Relaxed structures from a DFT study of an O vacancy near the interface of monoclinic HfO2(001) on amorphous SiO2

They can include metastable forms and reference structures, such as a clean host or a free molecule. Learned potentials proposed many of the starting structures, and made any amorphous part.

A periodic cell (Hf100O355Si78), relaxed in HSE06:
533
Lattice="11.5873 11.5557 0 -11.3424 11.5557 0 0 0 26.6217" pbc="T T T"
O -0.955 1.834 0.103
O 0.518 4.062 0.083
O 1.085 6.683 0.121
O 2.895 8.58 0.14
O -3.533 8.848 0.117
O 7.896 8.793 0.091
O -7.991 11.335 0.109
O 3.439 11.304 0.085
O -0.843 13.384 0.11
O 0.652 15.633 0.055
O 2.991 20.203 0.092
O 1.297 18.293 0.212
O 6.278 15.703 0.311
O -5.175 15.759 0.321
O -1.834 5.298 0.536
O 0.61 9.276 0.512
O 2.908 13.84 0.516
O -8.55 13.867 0.528
O -1.706 16.86 0.509
O 0.702 20.866 0.528
O -3.877 11.816 0.616
O 7.576 11.793 0.638
Hf -5.767 11.41 0.677
Hf 5.686 11.406 0.671
O -6.015 7.026 0.756
Hf 3.665 18.341 0.945
Hf 3.784 6.858 1.018
Hf -1.46 9.003 0.967
Hf -1.362 20.568 0.981
Hf 0.79 2.235 1.237
Hf -3.707 4.489 1.25
Hf 0.91 13.783 1.224
Hf -3.563 16.042 1.257
Hf -2.211 12.336 1.409
Hf 9.251 12.347 1.406
Hf 4.849 14.749 1.392
Hf -6.6 14.772 1.409
Hf 0.149 5.595 1.582
Hf 6.751 7.958 1.646
Hf -9.059 10.102 1.559
Hf 2.398 10.086 1.558
Hf 0.251 17.14 1.584
Hf -4.647 7.996 1.68
O 3.704 4.986 1.805
O -10.144 11.871 1.788
O 1.316 11.861 1.778
O -3.024 14.231 1.817
O 8.431 14.239 1.811
O 3.738 16.46 1.759
O -5.616 9.739 1.888
O 5.833 9.691 1.859
O -0.831 7.355 2.008
O -0.718 18.906 1.999
O -1.332 10.683 2.404
O 10.129 10.694 2.4
O -5.872 13.013 2.367
O 5.589 13 2.36
O -3.621 17.733 2.44
O -3.729 6.167 2.466
O 1.029 15.331 2.543
O 0.926 3.774 2.556
O -8.183 8.358 2.568
O 3.288 8.351 2.593
O -0.644 1.749 2.741
O -2.848 8.663 2.72
O 8.613 8.668 2.713
O -0.516 13.298 2.74
O -7.614 10.966 2.796
O 3.863 10.955 2.78
O -5.022 15.559 2.835
O 6.424 15.572 2.828
O 1.793 17.825 2.823
O 1.641 6.264 2.862
O -1.144 5.112 3.229
O -7.795 14.429 3.219
O 3.666 14.41 3.226
O -1.034 16.666 3.213
O 1.252 9.735 3.276
O -3.197 12.103 3.282
O 8.27 12.115 3.284
O 1.373 21.297 3.278
O -5.581 7.584 3.492
O 5.878 7.575 3.459
Hf 2.618 4.636 3.709
Hf -1.969 6.963 3.708
Hf -6.63 9.354 3.749
Hf -11.127 11.559 3.658
Hf 0.336 11.554 3.657
Hf -4.189 13.833 3.692
Hf 7.272 13.846 3.688
Hf 2.744 16.175 3.694
Hf -1.855 18.534 3.701
Hf 4.831 9.351 3.755
Hf -7.374 12.621 4.028
Hf 4.094 12.61 4.028
Hf 1.762 7.928 4.145
Hf -2.796 10.291 4.102
Hf 8.666 10.296 4.09
Hf 1.889 19.488 4.131
Hf -0.605 3.361 4.159
Hf -5.15 5.691 4.175
Hf -0.485 14.911 4.154
Hf -5.032 17.232 4.173
O 6.651 10.031 4.447
O 2.061 12.344 4.408
O -9.406 12.359 4.41
O -2.608 3.04 4.51
O 4.324 5.385 4.506
O -4.81 10.03 4.461
O -2.485 14.588 4.512
O 4.443 16.946 4.48
O -0.244 7.561 4.575
O -0.122 19.113 4.562
O 10.543 10.554 5.045
O -5.482 12.875 5.037
O 5.985 12.874 5.032
O 1.307 3.648 5.112
O -3.249 5.933 5.119
O -0.919 10.554 5.051
O 1.427 15.195 5.099
O -3.131 17.487 5.103
O -7.823 8.255 5.159
O 3.648 8.256 5.168
O -0.309 1.469 5.339
O 4.378 10.726 5.349
O -0.187 13.024 5.336
O 2.075 6.082 5.431
O -2.513 8.387 5.375
O -7.085 10.726 5.352
O -4.736 15.339 5.391
O 6.728 15.336 5.387
O 2.19 17.634 5.413
O -2.392 19.941 5.368
O 1.362 8.97 5.928
O -3.184 11.302 5.923
O 8.28 11.296 5.92
O -7.746 13.614 5.898
O 3.719 13.604 5.897
O -0.845 15.945 5.949
O 1.484 20.525 5.92
O -0.966 4.386 5.961
O -5.509 6.596 6.049
O 5.959 6.607 6.037
Hf 1.595 1.743 6.286
Hf -2.983 4.058 6.347
Hf -0.615 8.621 6.348
Hf -5.182 10.963 6.295
Hf 6.285 10.964 6.292
Hf 1.718 13.295 6.282
Hf -2.859 15.613 6.345
Hf -0.491 20.178 6.338
Hf 3.935 6.36 6.388
Hf 4.052 17.916 6.375
Hf -8.358 9.658 6.744
Hf -1.438 11.977 6.712
Hf 10.025 11.975 6.709
Hf -6.024 14.311 6.721
Hf 5.441 14.31 6.715
Hf 0.773 5.067 6.797
Hf -3.766 7.349 6.792
Hf 3.107 9.658 6.75
Hf 0.896 16.623 6.786
Hf -3.643 18.907 6.786
O -9.327 11.449 7.039
O 2.136 11.447 7.041
O -4.749 9.126 7.104
O 6.716 9.127 7.101
O -2.37 13.795 7.135
O 9.091 13.792 7.132
O 4.489 16.091 7.14
O 4.377 4.54 7.156
O -0.148 6.858 7.243
O -0.027 18.413 7.233
O -0.588 10.28 7.647
O -0.465 21.835 7.642
O 1.652 3.356 7.719
O -5.135 12.607 7.659
O 6.33 12.606 7.655
O 1.773 14.911 7.709
O -2.894 5.656 7.771
O -7.465 7.96 7.766
O 4 7.961 7.774
O -2.772 17.214 7.762
O 0.104 1.291 7.949
O -6.679 10.519 7.933
O 4.787 10.519 7.931
O 0.226 12.846 7.948
O 2.452 5.915 8.049
O -2.11 8.193 8.036
O -4.318 15.18 7.995
O 7.144 15.18 7.993
O 2.572 17.472 8.037
O -1.987 19.749 8.029
O 2.01 9.303 8.512
O -2.518 11.637 8.518
O 8.948 11.637 8.515
O -7.064 13.986 8.538
O 4.402 13.988 8.534
O 2.132 20.859 8.506
O -0.31 4.708 8.622
O -0.189 16.262 8.613
O -4.799 7.035 8.679
O 6.663 7.033 8.674
Hf -5.796 8.807 8.94
Hf 5.669 8.807 8.94
Hf -10.376 11.114 8.873
Hf 1.087 11.114 8.876
Hf -3.431 13.427 8.903
Hf 8.035 13.428 8.901
Hf 3.325 4.208 8.98
Hf 3.446 15.764 8.97
Hf -1.233 6.513 9.072
Hf -1.11 18.068 9.064
Hf -6.64 12.152 9.286
Hf 4.825 12.154 9.283
Hf 0.16 2.893 9.377
Hf -4.365 5.206 9.436
Hf -2.087 9.833 9.361
Hf 9.378 9.832 9.356
Hf 0.281 14.45 9.372
Hf -4.243 16.762 9.435
Hf 2.49 7.555 9.46
Hf 2.613 19.111 9.451
O -4.073 9.536 9.731
O 7.393 9.535 9.728
O -8.637 11.814 9.665
O 2.829 11.815 9.664
O -1.828 2.438 9.87
O 0.528 7.101 9.929
O -1.705 13.992 9.87
O -6.246 16.447 9.868
O 5.218 16.448 9.86
O 0.651 18.657 9.919
O -0.209 10.135 10.204
O -0.086 21.691 10.199
O 2.02 3.181 10.31
O -4.756 12.4 10.254
O 6.709 12.4 10.251
O 2.142 14.737 10.302
O -2.503 5.377 10.398
O -7.039 7.738 10.389
O 4.427 7.738 10.393
O -2.38 16.931 10.39
O 0.466 0.992 10.547
O -6.326 10.229 10.514
O 5.139 10.229 10.512
O 0.588 12.548 10.548
O -4.005 14.847 10.532
O 7.46 14.847 10.53
O 2.835 5.601 10.642
O 2.956 17.157 10.632
O -1.77 7.913 10.733
O -1.648 19.468 10.727
O 2.111 8.831 11.112
O -2.495 10.951 11.138
O 8.97 10.951 11.134
O -7.025 13.178 11.068
O 4.44 13.178 11.064
O 2.234 20.387 11.105
O -0.091 15.426 11.249
O -0.212 3.869 11.256
O -4.75 6.119 11.515
Hf -9.022 12.765 11.527
Hf 2.444 12.765 11.524
O -4.625 17.676 11.516
Hf -2.248 3.626 11.586
Hf 4.711 5.923 11.631
Hf -4.403 10.457 11.604
Hf 7.063 10.458 11.601
Hf -2.126 15.18 11.584
Hf 4.832 17.479 11.624
Hf 0.115 8.247 11.716
Hf 0.238 19.803 11.707
Hf -0.709 11.532 11.833
Hf 10.755 11.531 11.829
Hf -5.214 13.755 11.794
Hf 6.251 13.755 11.792
Hf -7.612 9.464 11.898
Hf 3.854 9.465 11.899
Hf 1.553 4.591 12.036
Hf 1.676 16.147 12.026
O -8.444 11.138 12.342
O 3.021 11.139 12.341
Hf -3.056 7.029 12.389
O -3.941 8.758 12.377
O 7.525 8.76 12.376
Hf -2.931 18.588 12.386
O -6.333 15.412 12.492
O 5.132 15.413 12.488
O 1.462 6.869 12.579
O 1.585 18.424 12.569
O -0.452 9.835 12.711
O -0.327 21.389 12.705
O 2.542 2.889 12.849
O -1.709 13.204 12.797
O 9.757 13.203 12.795
O 2.663 14.446 12.842
O -4.14 12.227 12.879
O 7.325 12.227 12.875
O -7.461 7.704 12.995
O 4.006 7.705 12.998
O -3.729 14.626 13.04
O 7.736 14.625 13.038
O -2.118 4.941 13.088
O -6.01 10.507 13.087
O 5.456 10.509 13.084
O -1.995 16.5 13.082
O -0.984 7.066 13.18
O -10.653 12.204 13.152
O 0.809 12.204 13.155
O -0.857 18.624 13.172
O 3.287 5.387 13.275
O 3.408 16.941 13.268
Si -7.346 14.662 13.544
Si 4.117 14.664 13.539
Si 2.718 6.879 13.591
O -6.563 13.155 13.6
O 4.899 13.156 13.595
Si -3.096 13.26 13.645
Si 8.369 13.259 13.642
O 0.593 16.33 13.646
Si 2.838 18.433 13.586
O 0.469 4.774 13.655
Si -0.882 5.577 13.94
Si -0.756 17.134 13.931
Si -6.311 11.608 14.235
Si 5.153 11.61 14.231
O 1.602 9.819 14.269
O 1.723 21.372 14.265
O -3.4 6.924 14.367
O -3.267 18.482 14.365
Si -10.643 11.274 14.464
Si 0.822 11.277 14.469
O 2.311 7.405 15.068
O -0.679 11.009 15.071
O 10.782 11.01 15.056
O -7.545 11.056 15.075
O 3.922 11.054 15.073
O -7.446 15.072 15.058
O 4.014 15.07 15.053
O 2.425 18.956 15.062
O -3.149 13.236 15.267
O 8.318 13.238 15.265
O -5.209 11.806 15.386
O 6.255 11.812 15.381
O -1.058 5.374 15.54
Si 1.619 8.796 15.538
O -0.931 16.931 15.53
Si 1.736 20.348 15.534
O -2.494 9.091 15.566
O 8.965 9.098 15.57
O -9.837 11.953 15.716
O 1.633 11.96 15.716
Si -3.243 7.652 15.777
Si -3.114 19.206 15.777
O 0.075 8.636 15.96
Si -1.107 9.758 16.019
O 0.192 20.194 15.956
Si -0.988 21.32 16.012
Si -4.454 12.94 16.235
Si 7.01 12.947 16.229
Si -8.571 11.12 16.301
Si 2.899 11.126 16.301
O 6.771 7.846 16.422
O -4.698 7.865 16.423
O -5.346 14.292 16.443
O 6.121 14.301 16.432
Si -6.739 15.135 16.494
Si 4.726 15.142 16.486
O -9.01 9.591 16.675
O 2.457 9.599 16.679
O 4.771 5.154 16.789
O 4.889 16.718 16.774
O -2.452 6.866 16.984
O -2.312 18.428 16.981
Si -1.22 5.833 17.078
Si -1.083 17.388 17.068
O -1.225 10.296 17.52
O 10.246 10.318 17.508
O -7.818 14.517 17.511
O 3.655 14.526 17.512
O 0.133 6.562 17.582
O 4.567 7.711 17.642
O -7.942 11.873 17.57
O 3.533 11.881 17.565
O 0.277 18.106 17.569
O -6.89 7.709 17.665
O -4.132 12.33 17.694
O 7.326 12.336 17.689
Si -5.381 8.317 17.796
Si 6.076 8.318 17.781
Si 4.186 6.155 17.924
O -5.146 9.902 17.893
O 6.316 9.903 17.862
Si 4.323 17.705 17.931
O 2.606 6.003 18.106
O 2.745 17.552 18.132
O -1.45 4.664 18.221
O -1.317 16.213 18.202
Si -8.273 13.243 18.373
Si 3.203 13.249 18.372
O 1.497 1.709 18.7
Si -4.425 11.087 18.722
Si 7.033 11.083 18.704
O 1.631 13.269 18.701
Si 1.192 6.366 18.775
Si 1.321 17.917 18.777
Si -1.393 10.579 19.084
Si 10.065 10.585 19.073
O -4.809 7.688 19.19
O 6.634 7.705 19.188
O 4.944 5.681 19.267
O 5.103 17.21 19.254
O -2.989 10.696 19.38
O 8.467 10.69 19.362
O -0.589 11.925 19.441
O 10.86 11.931 19.451
O 1.326 7.711 19.639
O 1.44 19.264 19.639
Si -0.755 4.374 19.689
O 0.654 5.173 19.721
O -7.371 13.283 19.693
O 4.107 13.287 19.691
Si -0.631 15.921 19.674
O 0.774 16.725 19.72
Si 0.384 1.465 19.854
O -0.71 9.388 19.948
O -5.501 11.407 19.88
O 5.954 11.389 19.863
Si 0.516 13.019 19.851
O -0.597 20.942 19.928
O -0.446 2.83 20.003
O -0.321 14.38 19.995
Si -5.325 6.428 20.057
Si 6.12 6.445 20.055
O -4.087 5.448 20.329
O -3.986 17.014 20.305
Si 0.737 8.914 20.512
O -9.646 10.117 20.458
O 1.831 10.118 20.461
Si 0.845 20.47 20.503
Si -6.525 12.349 20.69
Si 4.952 12.344 20.681
O -1.673 4.863 20.93
O -1.566 16.409 20.901
O -10.156 12.55 21.201
O 1.316 12.549 21.201
O -6.01 6.82 21.481
O 5.454 6.838 21.489
O -5.529 13.289 21.529
O 5.969 13.272 21.508
Si -3.028 16.578 21.528
Si -3.138 5.012 21.56
Si -9.266 11.231 21.585
Si 2.211 11.234 21.586
O -7.662 11.541 21.551
O 3.813 11.547 21.55
O 5.351 15.748 21.991
O -6.153 15.767 21.998
O 0.579 8.473 22.066
O -3.618 15.173 22.138
O 0.667 20.037 22.058
O 7.875 15.148 22.155
Si -5.116 14.58 22.377
Si 6.375 14.554 22.375
Si 5.035 5.719 22.579
Si 5.153 17.253 22.565
O -3.033 17.771 22.648
O -3.173 6.189 22.695
O -9.744 10.605 23.022
O 1.741 10.607 23.025
O 3.661 17.369 23.107
O 3.571 5.882 23.181
Si 0.785 9.325 23.424
Si 0.867 20.893 23.413
O -5.302 17.383 23.838
O -5.47 5.839 23.853
O 6.181 14.019 23.901
O -5.284 14.06 23.91
Si -4.074 6.601 23.996
O -0.651 9.801 23.969
Si -3.923 18.181 23.953
O -0.565 21.385 23.951
O 7.116 8.185 24.213
O -4.348 8.163 24.263
O -1.201 12.241 24.335
O 10.273 12.27 24.347
O -0.113 2.982 24.421
O -0.124 14.538 24.424
O 1.838 16.198 24.363
O 1.75 4.813 24.493
O -3.159 10.39 24.494
O 8.285 10.418 24.502
Si 3.284 5.237 24.648
O 1.395 8.415 24.61
O -7.795 13.002 24.611
O 3.654 12.977 24.592
Si 3.341 16.714 24.561
O 1.447 19.97 24.604
O -0.78 5.458 24.764
Si -1.635 10.747 24.806
Si 9.811 10.778 24.807
O -0.607 17.066 24.759
Si -6.523 14.005 24.922
Si 4.931 13.975 24.901
O 4.27 15.435 24.937
O -7.196 15.459 24.973
Si 0.361 4.378 25.102
Si 0.457 15.904 25.068
Si -0.333 1.618 25.213
Si -0.251 13.162 25.211
O -3.329 6.008 25.309
Si -4.181 9.412 25.296
Si 7.269 9.412 25.279
O -3.17 17.606 25.265
O -5.507 10.212 25.706
O 5.943 10.207 25.698
O -10.191 12.609 25.696
O 1.253 12.634 25.675
O 3.561 17.761 25.71
Si -1.788 6.198 25.781
O 3.656 6.257 25.802
Si -1.643 17.78 25.765
O -1.364 7.716 25.997
Si 2.887 12.639 25.981
Si -8.56 12.659 26.001
O -1.194 19.286 26.008
Si 1.403 8.167 26.205
Si 1.489 19.777 26.202
O -1.474 10.752 26.424
O 9.96 10.759 26.425
O -6.109 13.41 26.389
O 5.336 13.371 26.37
